Relaxed surfaces of FeCsF6 (R-3)

Miller indices refer to the conventional cell with roughly a = 7.9 Å, c = 8.1 Å. A slab's termination, or an adsorbate's site, needn't be the most stable one. Unless it was free, the lattice is the bulk crystal's, which may come from another functional.

A (11-20) slab (6 Cs, 36 F and 6 Fe atoms), relaxed in r2SCAN:
48
Lattice="6.8392 0 0 -1.7662 10.1247 0 0 0 26.8302" pbc="T T F"
F 0.565 0.901 8.201
F -0.318 5.964 8.201
F 5.827 3.614 8.597
F 4.944 8.677 8.597
F 5.161 0.378 9.169
F 4.278 5.441 9.169
Cs 2.972 2.521 9.624
Fe 5.947 5.053 9.567
Cs 2.089 7.583 9.624
Fe 5.064 10.115 9.567
F 0.775 4.66 9.975
F -0.108 9.723 9.975
F 0.103 1.434 10.562
F -0.78 6.497 10.562
F 5.382 4.144 10.962
F 4.499 9.206 10.962
F 3.992 0.902 12.027
F 3.108 5.965 12.027
F 2.441 3.607 12.444
F 1.558 8.669 12.444
F 1.765 0.379 12.99
F 0.882 5.441 12.99
Fe 3.42 0 13.415
Cs -0.442 2.531 13.415
Fe 2.537 5.062 13.415
Cs -1.325 7.594 13.415
F 4.191 4.684 13.84
F 3.308 9.746 13.84
F 3.515 1.455 14.386
F 2.632 6.518 14.386
F 1.965 4.16 14.803
F 1.082 9.223 14.803
F 0.575 0.918 15.868
F -0.309 5.981 15.868
F 5.853 3.628 16.269
F 4.97 8.69 16.269
F 5.181 0.402 16.855
F 4.298 5.464 16.855
Cs 2.984 2.541 17.206
Cs 2.101 7.604 17.206
Fe 0.009 0.01 17.264
Fe -0.874 5.072 17.264
F 0.795 4.684 17.662
F -0.088 9.746 17.662
F 0.129 1.448 18.233
F -0.754 6.511 18.233
F 5.391 4.161 18.629
F 4.508 9.223 18.629

A (41-50) slab (16 Cs, 96 F and 16 Fe atoms), relaxed in r2SCAN:
128
Lattice="12.8251 0 0 6.3524 14.2849 0 0 0 29.0467" pbc="T T F"
F 12.728 1.762 8.342
F 3.495 6.45 8.314
F 15.903 8.905 8.34
F 6.67 13.592 8.316
Fe 12.997 0.533 9.544
F 1.9 0.863 9.463
Fe 16.174 7.675 9.542
F 5.076 8.006 9.461
Cs 14.63 4.101 9.638
F 5.646 4.223 9.639
Cs 17.805 11.244 9.638
F 8.823 11.367 9.639
F 11.283 0.212 9.66
F 6.151 1.792 9.695
F 14.46 7.353 9.659
F 9.326 8.936 9.694
F 12.838 1.756 10.794
F 3.645 6.447 10.777
F 16.015 8.898 10.793
F 6.819 13.59 10.779
F 4.182 2.662 10.886
Fe 5.902 3.033 10.888
F 7.615 3.415 10.897
Cs 7.424 6.627 10.896
F 7.357 9.805 10.885
Fe 9.077 10.175 10.887
F 10.791 10.557 10.897
Cs 10.601 13.769 10.897
F 12.002 4.691 11.11
F 11.601 7.14 11.11
F 15.178 11.834 11.112
F 14.778 14.282 11.112
F 5.63 4.278 12.099
F 8.806 11.42 12.099
F 6.143 1.842 12.157
F 9.317 8.984 12.156
Cs 10.22 2.319 12.334
F 10.045 5.618 12.287
Fe 11.77 5.924 12.339
Cs 13.396 9.461 12.333
F 13.222 12.761 12.289
Fe 14.946 13.066 12.342
F 13.504 6.215 12.377
F 16.681 13.358 12.379
F 1.698 3.362 12.598
F 4.874 10.505 12.598
F 2.201 0.92 12.662
F 5.377 8.063 12.661
F 8.368 0.003 13.581
F 11.94 4.703 13.583
F 11.543 7.146 13.578
F 15.116 11.845 13.585
F 12.999 1.778 13.776
Cs 3.474 5.725 13.831
F 16.175 8.92 13.775
Cs 6.65 12.868 13.832
Fe 1.878 2.158 13.857
F 3.588 2.533 13.936
F 7.51 6.185 13.926
Fe 5.054 9.301 13.856
F 6.764 9.676 13.935
F 10.687 13.328 13.927
F 8.024 3.751 13.988
F 11.201 10.894 13.988
F 2.079 0.957 15.121
F 1.564 3.391 15.059
F 6.001 4.609 15.111
F 5.254 8.099 15.12
F 4.74 10.533 15.059
F 9.177 11.752 15.111
Cs 6.115 1.417 15.216
Fe 7.71 4.984 15.19
Cs 9.291 8.56 15.215
Fe 10.887 12.126 15.191
F 9.415 5.365 15.271
F 12.592 12.507 15.272
F 10.474 2.44 15.463
F 14.046 7.139 15.465
F 13.65 9.583 15.461
F 17.223 14.281 15.468
F 7.891 3.781 16.448
F 7.387 6.222 16.385
F 11.067 10.923 16.449
F 10.564 13.364 16.386
F 8.909 0.927 16.67
Fe 10.644 1.218 16.707
Cs 12.194 4.824 16.713
F 12.086 8.07 16.668
Fe 13.82 8.361 16.705
Cs 15.37 11.966 16.714
F 12.368 1.525 16.76
F 15.544 8.667 16.757
F 3.958 2.865 16.948
F 3.446 5.3 16.89
F 7.135 10.007 16.948
F 6.624 12.443 16.891
F 10.812 0.003 17.937
F 10.412 2.451 17.936
F 13.989 7.145 17.934
F 13.589 9.594 17.934
Cs 5.34 7.658 18.149
F 5.15 10.87 18.15
Cs 2.164 0.515 18.15
F 1.974 3.727 18.15
Fe 3.687 4.11 18.159
F 5.407 4.481 18.16
Fe 6.864 11.252 18.159
F 8.584 11.622 18.161
F 5.944 0.695 18.27
F 9.575 5.387 18.252
F 9.122 7.837 18.268
F 12.752 12.529 18.254
F 3.942 2.92 19.408
Cs 7.783 3.042 19.409
F 3.438 5.35 19.352
F 11.131 6.93 19.387
F 7.118 10.061 19.408
Cs 10.961 10.183 19.409
F 6.615 12.492 19.353
F 14.306 14.074 19.388
Fe 9.417 6.61 19.503
Fe 12.593 13.752 19.505
F 7.689 6.28 19.583
F 10.865 13.421 19.586
F 6.094 0.692 20.732
F 9.686 5.38 20.705
F 9.271 7.835 20.73
F 12.863 12.523 20.706

A (10-10) slab (10 Cs, 60 F and 10 Fe atoms), relaxed in r2SCAN:
80
Lattice="7.6716 0 0 0 15.6336 0 0 0 27.9637" pbc="T T F"
F 7.178 1.399 8.258
F 7.178 9.215 8.258
F 0.866 14.966 8.55
F 0.866 7.149 8.55
F 6.218 7.203 9.378
F 6.218 15.02 9.378
Fe 7.632 0.386 9.6
Fe 7.632 8.203 9.6
Cs 7.64 4.308 9.684
Cs 7.64 12.125 9.684
F 1.378 1.399 9.854
F 1.378 9.215 9.854
F 3.354 5.997 10.438
F 3.354 13.814 10.438
F 6.711 1.435 10.668
F 4.752 3.96 10.695
F 6.711 9.252 10.668
F 4.752 11.777 10.694
F 0.431 7.201 10.977
F 0.431 15.018 10.977
F 2.419 3.971 11.491
F 2.419 11.788 11.49
Cs 3.826 1.063 11.739
Cs 3.826 8.88 11.739
Fe 3.82 4.984 11.775
Fe 3.82 12.801 11.775
F 5.234 5.989 12.048
F 5.234 13.806 12.048
F 7.301 3.652 12.624
F 7.301 11.469 12.624
F 2.889 6.003 12.86
F 2.889 13.82 12.86
F 1.016 1.609 12.966
F 1.017 9.426 12.966
F 4.271 3.962 13.121
F 4.271 11.779 13.121
F 6.304 1.583 13.595
F 6.304 9.4 13.595
Fe 0 2.606 13.982
Cs 0 6.514 13.982
Fe 0 10.422 13.982
Cs 0 14.331 13.982
F 1.368 3.628 14.369
F 1.368 11.445 14.369
F 3.4 1.249 14.843
F 3.4 9.066 14.843
F 6.655 3.602 14.998
F 6.655 11.419 14.998
F 4.782 7.025 15.104
F 4.782 14.842 15.104
F 0.371 1.559 15.34
F 0.371 9.376 15.34
F 2.438 7.039 15.916
F 2.438 14.856 15.916
Fe 3.852 0.227 16.189
Cs 3.845 4.148 16.224
Fe 3.852 8.044 16.189
Cs 3.845 11.965 16.224
F 5.253 1.241 16.473
F 5.253 9.057 16.473
F 7.24 5.827 16.987
F 7.24 13.643 16.987
F 2.919 1.251 17.269
F 0.961 3.776 17.296
F 2.92 9.068 17.269
F 0.961 11.593 17.296
F 4.318 7.031 17.526
F 4.318 14.848 17.526
F 6.294 3.813 18.109
F 6.294 11.629 18.109
Cs 0.031 0.903 18.28
Cs 0.031 8.72 18.28
Fe 0.039 4.825 18.364
Fe 0.039 12.642 18.364
F 1.453 5.825 18.586
F 1.453 13.642 18.586
F 6.806 5.878 19.414
F 6.806 13.695 19.414
F 0.494 3.812 19.706
F 0.494 11.629 19.706

A (01-12) slab (8 Cs, 48 F and 8 Fe atoms), relaxed in r2SCAN:
64
Lattice="7.6716 0 0 0 10.2776 0 0 0 29.6225" pbc="T T F"
F 7.284 0.484 8.214
F 7.283 5.622 8.214
F 1.425 1.948 9.063
F 1.425 7.087 9.063
F 6.696 2.568 9.4
F 6.696 7.707 9.4
Fe 0.014 1.173 9.747
Fe 0.014 6.312 9.746
Cs 3.838 3.753 9.859
Cs 3.838 8.891 9.859
F 0.996 4.904 10.146
F 0.996 10.042 10.146
F 6.287 0.373 10.473
F 6.287 5.512 10.473
F 0.409 1.848 11.327
F 0.408 6.987 11.327
F 3.427 1.112 11.576
F 3.427 6.251 11.576
F 5.232 2.554 12.438
F 5.232 7.693 12.439
F 2.877 3.18 12.808
F 2.877 8.319 12.808
Cs 0.008 4.345 13.083
Cs 0.008 9.484 13.083
Fe 3.844 1.76 13.156
Fe 3.844 6.899 13.156
F 4.811 0.341 13.491
F 4.811 5.48 13.492
F 2.454 0.969 13.862
F 2.454 6.108 13.862
F 4.263 2.412 14.722
F 4.263 7.55 14.722
F 7.244 1.702 14.9
F 7.244 6.841 14.901
F 1.382 3.144 15.761
F 1.382 8.284 15.761
F 6.696 3.772 16.131
F 6.696 8.911 16.131
Fe 7.663 2.354 16.466
Cs 3.827 4.907 16.539
Fe 7.663 7.492 16.466
Cs 3.827 10.046 16.539
F 0.959 0.933 16.814
F 0.959 6.072 16.814
F 6.275 1.56 17.184
F 6.275 6.698 17.184
F 0.409 3.001 18.047
F 0.409 8.14 18.047
F 3.428 2.266 18.295
F 3.427 7.405 18.295
F 5.221 3.74 19.15
F 5.221 8.879 19.15
F 2.84 4.349 19.477
F 2.839 9.487 19.477
Cs 7.67 0.361 19.763
Cs 7.67 5.5 19.763
Fe 3.822 2.941 19.876
Fe 3.822 8.079 19.876
F 4.812 1.545 20.222
F 4.812 6.684 20.222
F 2.411 2.166 20.56
F 2.411 7.304 20.559
F 4.224 3.63 21.408
F 4.224 8.769 21.408
